Relaxed structures from a DFT study of Sc substituting for Al at the asymmetric 35.4° grain boundary (1 -4 1)/(-11 -4 5) (Σ27) in L12 Al3Sc

They can include metastable forms and reference structures, such as a clean host or a free molecule. Learned potentials proposed many of the starting structures, and made any amorphous part.

A form of the boundary (Al287Sc101), relaxed in r2SCAN:
388
Lattice="13.5538 0 -0.0044 -6.1608 15.6828 -0.0098 0.9354 -3.7445 32.174" pbc="T T T"
Sc 6.777 0 0
Al 8.001 2.611 0.014
Sc 9.231 5.227 0.019
Al -3.08 7.841 0
Al -0.617 1.883 0.473
Al 0.613 4.487 0.479
Al 1.848 7.088 0.485
Al 3.093 9.729 0.459
Al 4.331 12.347 0.461
Al 5.556 14.962 0.48
Al 4.311 1.156 0.967
Sc 5.544 3.771 0.967
Al 6.774 6.397 0.956
Sc 8.012 9.01 0.969
Al -4.311 11.632 0.958
Sc -3.068 14.243 0.97
Al 10.46 3.04 1.443
Al -1.85 5.663 1.447
Al -0.62 8.255 1.447
Al 0.62 10.89 1.425
Al 1.856 13.513 1.431
Al 9.242 0.444 1.451
Sc 1.834 2.311 1.937
Sc 4.306 7.553 1.936
Al 5.554 10.171 1.922
Al 3.078 4.915 1.99
Sc 6.778 12.805 1.965
Al -5.532 15.399 1.967
Al 6.784 1.613 2.449
Al 9.246 6.833 2.404
Al -3.065 9.46 2.388
Al -1.839 12.062 2.405
Al -0.61 14.697 2.438
Al 7.982 4.208 2.45
Sc 3.103 11.323 2.833
Sc 11.705 0.875 2.893
Al -0.63 3.483 2.885
Sc 0.588 6.082 2.905
Al 1.846 8.686 2.862
Al 4.319 13.954 2.912
Al 5.584 5.396 3.338
Al 3.097 0.152 3.424
Al 4.329 2.68 3.359
Al 6.774 8.002 3.375
Al 8.006 10.642 3.37
Al -4.296 13.252 3.389
Sc 10.45 4.646 3.808
Sc -0.611 9.822 3.805
Al 0.636 12.492 3.811
Sc 1.873 15.119 3.838
Al 9.215 2.038 3.925
Al -1.837 7.259 3.986
Al 4.321 9.149 4.336
Al 0.627 1.313 4.412
Al 1.726 3.864 4.363
Al 2.997 6.62 4.376
Al 5.51 11.773 4.366
Al 6.762 14.452 4.399
Sc 9.259 8.484 4.722
Al -3.037 11.055 4.808
Al 5.631 0.564 4.879
Al 8.036 5.855 4.851
Sc -1.822 13.675 4.86
Sc 6.696 3.261 5.003
Al 1.89 10.264 5.116
Al 11.719 2.504 5.219
Al 3.081 12.936 5.232
Al 4.136 4.417 5.348
Al 10.453 -0.092 5.404
Al -0.708 5.161 5.404
Al 0.611 7.658 5.457
Sc 7.967 12.329 5.734
Sc 5.521 6.943 5.763
Al 6.741 9.573 5.818
Sc 3.218 1.742 5.882
Al -4.297 14.901 5.866
Al -0.574 11.416 6.04
Al 9.21 3.651 6.234
Al 10.42 6.215 6.295
Al 0.763 14.086 6.289
Al 8.056 0.96 6.429
Al 5.389 13.356 6.735
Sc 1.963 5.308 6.837
Al 3.121 8.069 6.845
Sc 4.188 10.723 6.814
Sc 12.989 0.302 6.954
Sc -1.71 8.773 6.962
Al 9.221 10.261 6.994
Al -0.122 3.284 7.134
Al 8.309 7.685 7.206
Al 4.691 -0.574 7.343
Al -3.176 12.767 7.375
Al 7.153 5.365 7.546
Al 1.226 10.066 7.569
Al 10.837 2.087 7.665
Al 4.73 4.099 7.803
Al 2.512 13.005 7.965
Al 6.766 11.035 8.059
Al 10.311 -0.448 8.249
Al 2.127 2.623 8.249
Al 0.973 7.486 8.382
Sc -1.315 5.871 8.49
Sc -0.392 12.523 8.505
Sc 7.317 2.842 8.662
Al 9.798 4.389 8.721
Sc 5.854 8.128 8.662
Al 4.749 1.493 8.913
Al 7.487 13.743 8.907
Sc 2.286 -0.155 8.989
Al -2.636 10.664 9.026
Sc 7.401 -0.23 9.127
Al 3.55 6.326 9.163
Al 8.514 9.325 9.312
Al 1.086 4.801 9.519
Sc 4.844 12.64 9.544
Al -1.352 3.251 9.671
Al 2.385 11.032 9.735
Al 9.633 1.734 9.939
Sc -0.156 9.567 9.943
Al -2.6 8.076 9.961
Al 5.988 5.131 10.13
Sc 8.461 6.573 10.092
Al 4.809 -1.15 10.192
Al -3.757 12.868 10.22
Sc 12.19 0.467 10.549
Sc 3.525 3.629 10.464
Al 1.068 2.036 10.625
Al 4.767 9.964 10.646
Al 7.317 11.469 10.596
Al 2.37 8.428 10.687
Al 9.691 -0.945 10.992
Al -0.166 6.928 10.973
Al 10.927 5.43 11.07
Al 8.434 3.904 11.206
Sc 1.087 13.218 11.177
Al 6.018 2.337 11.265
Al -1.377 11.773 11.295
Al 3.534 0.921 11.506
Al 7.198 8.766 11.582
Sc -3.83 10.274 11.612
Al 1.089 -0.603 11.656
Sc 4.78 7.261 11.694
Al 2.311 5.794 11.876
Al 6.022 13.622 11.913
Sc -0.159 4.279 12.06
Al 3.564 12.099 12.09
Al 10.933 2.733 12.179
Al 1.093 10.587 12.283
Sc 8.442 1.239 12.386
Al -1.387 9.083 12.437
Al 6.007 -0.234 12.478
Al 9.687 7.586 12.56
Al 7.227 6.102 12.669
Sc -2.632 13.949 12.726
Al 4.783 4.607 12.815
Al -5.062 12.458 12.928
Al 2.304 3.098 13.001
Al -0.175 1.578 13.124
Sc 6.013 10.966 13.086
Al 3.551 9.436 13.195
Al 10.943 0.097 13.3
Sc 1.081 7.935 13.372
Al 8.462 -1.401 13.537
Al -1.394 6.436 13.527
Sc 9.693 4.931 13.643
Al -0.164 12.786 13.7
Al 7.232 3.441 13.79
Sc 4.781 1.947 13.936
Al -2.604 11.298 13.9
Al 2.304 0.453 14.105
Al 8.455 9.774 14.056
Al 5.998 8.278 14.154
Sc 13.41 -1.06 14.288
Al 3.546 6.787 14.31
Al 1.086 5.284 14.481
Al 4.775 13.129 14.489
Al -1.387 3.781 14.615
Sc 2.316 11.618 14.657
Al 9.71 2.274 14.763
Al -0.143 10.113 14.841
Al 7.234 0.784 14.944
Sc -2.625 8.622 14.991
Al 4.775 -0.708 15.099
Al 8.465 7.108 15.121
Sc 6 5.616 15.264
Al -3.85 13.47 15.307
Al 3.546 4.122 15.43
Al 7.235 11.966 15.482
Sc 1.082 2.623 15.575
Al 4.769 10.45 15.633
Al 12.168 1.112 15.718
Al 2.316 8.951 15.79
Sc 9.702 -0.387 15.903
Al -0.152 7.458 15.949
Al 10.936 5.957 16.081
Al 1.079 13.798 16.076
Al 8.48 4.481 16.211
Sc -1.374 12.325 16.257
Al 6.013 2.987 16.37
Al -3.84 10.826 16.441
Al 3.559 1.489 16.526
Sc 7.246 9.315 16.585
Al 1.094 -0.028 16.678
Al 4.783 7.816 16.73
Al 12.178 -1.532 16.853
Sc 2.328 6.323 16.895
Al -0.136 4.83 17.038
Al 3.553 12.647 17.06
Sc 10.953 3.316 17.169
Al 1.094 11.154 17.216
Al 8.472 1.825 17.319
Al -1.382 9.664 17.397
Sc 6.012 0.32 17.503
Al 9.715 8.157 17.545
Al 3.553 -1.19 17.671
Al 7.242 6.655 17.678
Al 4.782 5.152 17.849
Sc -5.081 12.999 17.872
Al 2.33 3.66 18.006
Al -0.126 2.164 18.104
Al 6.025 11.485 18.055
Sc 3.547 9.991 18.223
Al 10.933 0.641 18.26
Al 1.096 8.497 18.369
Al 8.493 -0.848 18.46
Sc -1.365 7.007 18.517
Al 9.722 5.503 18.633
Al -0.134 13.339 18.623
Sc 7.247 4.003 18.788
Al -2.614 11.841 18.86
Al 4.778 2.503 18.965
Al 8.503 10.36 19.036
Sc 2.315 0.972 19.074
Al 13.39 -0.519 19.232
Al 6.024 8.84 19.159
Al 3.545 7.331 19.345
Sc 10.96 -2.011 19.433
Al 1.102 5.837 19.491
Al -1.358 4.352 19.599
Al 9.716 2.856 19.723
Al 2.321 12.172 19.681
Sc -0.113 10.7 19.774
Al 7.235 1.352 19.877
Al -2.605 9.205 19.981
Al 4.764 -0.16 20.07
Sc 8.487 7.659 20.1
Al 2.306 -1.684 20.247
Al 6.018 6.145 20.283
Sc 12.159 1.664 20.547
Sc 3.549 4.677 20.466
Al 7.239 12.541 20.503
Al 1.13 3.172 20.578
Al 4.795 11.017 20.654
Al 9.705 0.165 20.865
Al 2.31 9.601 20.895
Sc 7.241 -1.279 20.983
Al -0.106 8.034 20.953
Al -2.599 6.508 21.089
Al 8.494 5.01 21.187
Al -1.362 12.883 21.168
Al 3.562 1.975 21.514
Al 5.958 3.51 21.473
Al 7.26 9.902 21.534
Al 1.011 0.469 21.564
Sc -3.861 11.472 21.61
Sc 4.803 8.31 21.696
Al 12.085 -0.93 21.94
Al 2.34 6.807 22.029
Al 3.519 13.089 21.968
Sc -0.133 5.365 22.067
Sc 8.484 2.371 22.217
Al 10.929 3.862 22.199
Al -1.305 10.204 22.221
Al 5.943 0.906 22.425
Al 9.68 8.687 22.488
Sc 3.484 -0.702 22.616
Al 7.243 7.138 22.641
Al -0.186 2.613 22.847
Al 4.779 5.612 22.997
Sc 0.927 12.168 23.033
Al 10.964 1.275 23.134
Al 3.58 10.446 23.247
Sc 6.043 12.093 23.171
Al 0.842 -1.805 23.253
Al -1.47 7.549 23.439
Sc 2.474 3.811 23.498
Sc 1.011 9.097 23.497
Sc 8.72 -0.585 23.655
Sc 9.643 6.068 23.669
Al 7.355 4.452 23.778
Al 6.201 9.315 23.911
Al -1.982 12.386 23.911
Al 1.562 0.903 24.101
Al 5.817 -1.067 24.195
Al 3.598 7.84 24.357
Al -2.509 9.851 24.495
Al 7.103 1.872 24.591
Al 1.176 6.573 24.614
Al 11.504 -0.829 24.785
Al 3.637 12.513 24.816
Al 0.019 4.253 24.954
Al 8.451 8.654 25.026
Al -0.893 1.678 25.166
Sc 10.038 3.165 25.198
Sc -4.661 11.636 25.206
Sc 4.14 1.215 25.346
Al 5.207 3.869 25.314
Sc 6.365 6.631 25.323
Al 2.94 -1.417 25.425
Al 0.272 10.978 25.731
Al 7.566 -2.148 25.87
Al -2.092 5.724 25.865
Al -0.881 8.288 25.925
Al 8.902 0.522 26.12
Al 12.625 -2.963 26.294
Al 1.588 2.366 26.342
Sc 5.111 10.197 26.278
Sc 0.361 -0.391 26.425
Sc 2.808 4.995 26.396
Al 7.718 4.28 26.703
Al 9.036 6.777 26.756
Al 4.193 7.521 26.811
Al -2.124 12.03 26.756
Al 5.248 -0.998 26.927
Al -3.391 9.435 26.941
Al 6.439 1.674 27.043
Sc 1.632 8.677 27.157
Sc 10.15 -1.737 27.3
Al 0.293 6.083 27.308
Al 2.698 11.375 27.28
Al 11.366 0.884 27.352
Sc -0.931 3.454 27.438
Al 7.702 10.626 27.747
Al 1.567 -2.514 27.761
Al 2.818 0.165 27.794
Al 4.007 2.789 27.824
Al 5.331 5.318 27.783
Al 6.603 8.074 27.797
Al 10.166 4.679 28.174
Al -0.887 9.9 28.235
Sc 6.455 -3.181 28.322
Al 7.693 -0.554 28.348
Sc 8.939 2.116 28.355
Sc -2.121 7.292 28.352
Al 5.232 11.787 28.736
Al 12.624 -1.314 28.771
Al 0.322 1.296 28.79
Al 1.554 3.936 28.785
Al 2.744 6.542 28.822
Al 4 9.258 28.801
Al 4.01 -2.016 29.248
Sc 5.225 0.616 29.327
Al 6.482 3.252 29.298
Sc 7.741 5.857 29.254
Al 8.959 8.456 29.275
Sc -3.377 11.063 29.266
Al 8.938 -2.759 29.722
Al 0.347 7.73 29.709
Al 1.544 10.325 29.711
Al 10.167 -0.124 29.754
Al 11.393 2.479 29.772
Al -0.917 5.106 29.756
Al 13.86 -3.461 30.192
Sc 1.551 -0.866 30.195
Al 2.775 1.768 30.238
Sc 4.023 4.385 30.224
Al 5.25 7.023 30.17
Sc 6.495 9.627 30.223
Al 6.472 -1.575 30.729
Al 7.708 1.048 30.735
Al 8.948 3.684 30.713
Al 10.178 6.275 30.713
Al -2.131 8.898 30.716
Al -0.913 11.494 30.708
Sc 11.396 -2.304 31.19
Al 12.639 0.307 31.202
Sc 0.316 2.928 31.19
Al 1.554 5.541 31.204
Sc 2.784 8.167 31.193
Al 4.017 10.783 31.192
Al 2.772 -3.024 31.68
Al 3.997 -0.409 31.699
Al 5.235 2.209 31.7
Al 6.48 4.85 31.675
Al 7.715 7.452 31.681
Al 8.945 10.055 31.687
Sc -0.903 6.711 32.141
Al 0.327 9.328 32.146

The guest in the perfect crystal (Al107Sc37), relaxed in r2SCAN:
144
Lattice="14.7345 0 0 -5.6671 13.6011 0 4.5337 6.8005 12.2598" pbc="T T T"
Sc 0.001 0.002 0.002
Sc 5.669 1.135 0.002
Al 8.501 1.704 0.007
Sc 11.336 2.269 0.002
Al -0.566 2.833 -0.001
Sc 2.268 3.402 0.008
Sc 7.935 4.535 0.002
Sc -1.131 5.669 0.008
Al 1.703 6.239 0
Sc 4.536 6.802 0.002
Al 7.372 7.368 0.006
Sc 10.202 7.936 0.002
Sc 1.134 9.07 0.001
Al 3.967 9.633 0.003
Al 9.637 10.768 0.006
Sc -2.265 11.336 0.002
Al 0.566 11.905 0.006
Al 6.236 13.038 0.005
Al 13.034 1.133 2.044
Al 1.127 1.69 2.035
Al 3.982 2.259 2.027
Al 6.806 2.833 2.043
Al 9.631 3.398 2.043
Al 12.461 3.957 2.036
Al 3.411 5.113 2.035
Al 6.24 5.672 2.043
Al 9.066 6.237 2.043
Al 11.889 6.812 2.028
Al 0.009 7.382 2.035
Al 2.836 7.937 2.043
Al 5.672 8.504 2.043
Al 8.502 9.07 2.046
Al 11.332 9.638 2.043
Al -0.564 10.209 2.043
Al 2.269 10.774 2.043
Al 5.102 11.337 2.044
Al 7.935 11.899 2.044
Al 10.768 12.463 2.043
Al -1.129 13.034 2.042
Al 1.702 13.604 2.045
Al 4.532 14.168 2.043
Al 0.568 4.535 2.051
Sc 2.317 3.369 4.03
Sc 13.554 5.702 4.03
Al 14.167 2.833 4.066
Al 5.118 3.975 4.087
Sc 7.936 4.536 4.089
Al 10.753 5.096 4.088
Al 1.704 6.238 4.065
Sc 4.546 6.808 4.084
Al 7.373 7.372 4.088
Sc 10.208 7.932 4.09
Al 13.035 8.52 4.088
Sc 1.137 9.082 4.083
Al 3.971 9.639 4.087
Sc 6.804 10.201 4.086
Al 9.635 10.765 4.087
Sc -2.266 11.336 4.088
Al 0.569 11.907 4.087
Sc 3.4 12.471 4.086
Al 6.233 13.033 4.087
Sc 9.066 13.591 4.083
Al -2.832 14.152 4.087
Sc -0.005 14.739 4.09
Al 2.831 15.301 4.087
Sc 5.658 15.863 4.084
Al 9.633 3.4 6.132
Al 12.45 3.979 6.132
Sc 15.303 4.536 6.132
Al 3.422 5.092 6.132
Al 6.238 5.671 6.132
Al 9.064 6.235 6.132
Al 11.908 6.8 6.132
Al 14.72 7.384 6.132
Al 2.828 7.926 6.131
Al 5.673 8.504 6.132
Al 8.503 9.069 6.132
Al 11.335 9.64 6.132
Al -0.565 10.206 6.132
Al 2.269 10.774 6.132
Al 5.102 11.336 6.132
Al 7.935 11.899 6.132
Al 10.768 12.467 6.131
Al -1.131 13.033 6.132
Al 1.701 13.603 6.131
Al 4.531 14.168 6.132
Al 7.376 14.746 6.132
Al 10.218 15.289 6.131
Al -1.704 15.872 6.132
Al 1.139 16.437 6.132
Sc 7.935 4.536 8.175
Al 10.753 5.097 8.177
Sc 13.554 5.703 8.233
Al 16.438 6.238 8.198
Sc 4.546 6.809 8.18
Al 7.373 7.371 8.177
Sc 10.208 7.933 8.173
Al 13.036 8.521 8.176
Sc 1.138 9.082 8.18
Al 3.971 9.639 8.177
Sc 6.804 10.201 8.177
Al 9.635 10.765 8.176
Sc 12.469 11.337 8.175
Al 0.569 11.907 8.176
Sc 3.4 12.471 8.177
Al 6.233 13.033 8.177
Sc 9.067 13.591 8.18
Al 11.903 14.152 8.176
Sc -0.004 14.74 8.173
Al 2.831 15.301 8.176
Sc 5.658 15.864 8.18
Al 8.5 16.434 8.198
Sc 11.384 16.97 8.233
Al -0.548 17.576 8.176
Al 6.24 5.673 10.221
Al 9.065 6.239 10.22
Al 11.889 6.813 10.236
Al 14.744 7.381 10.229
Al 2.837 7.938 10.22
Al 5.672 8.504 10.221
Al 8.502 9.069 10.218
Al 11.333 9.639 10.221
Al 14.171 10.209 10.22
Al 2.269 10.774 10.22
Al 5.102 11.336 10.22
Al 7.935 11.899 10.22
Al 10.767 12.464 10.22
Al 13.606 13.034 10.221
Al 1.702 13.602 10.218
Al 4.532 14.168 10.22
Al 7.367 14.735 10.22
Al 10.195 15.291 10.229
Al 13.05 15.86 10.236
Al 1.138 16.435 10.221
Al 3.964 17.001 10.221
Al 6.793 17.559 10.228
Al 9.636 18.137 10.212
Al 12.477 18.716 10.228
Al 7.37 7.368 12.257
Al 9.638 10.768 12.257
Al 15.301 11.904 12.258
Al 2.832 15.305 12.257
Sc 11.335 17.004 12.256
Sc 7.936 19.27 12.255
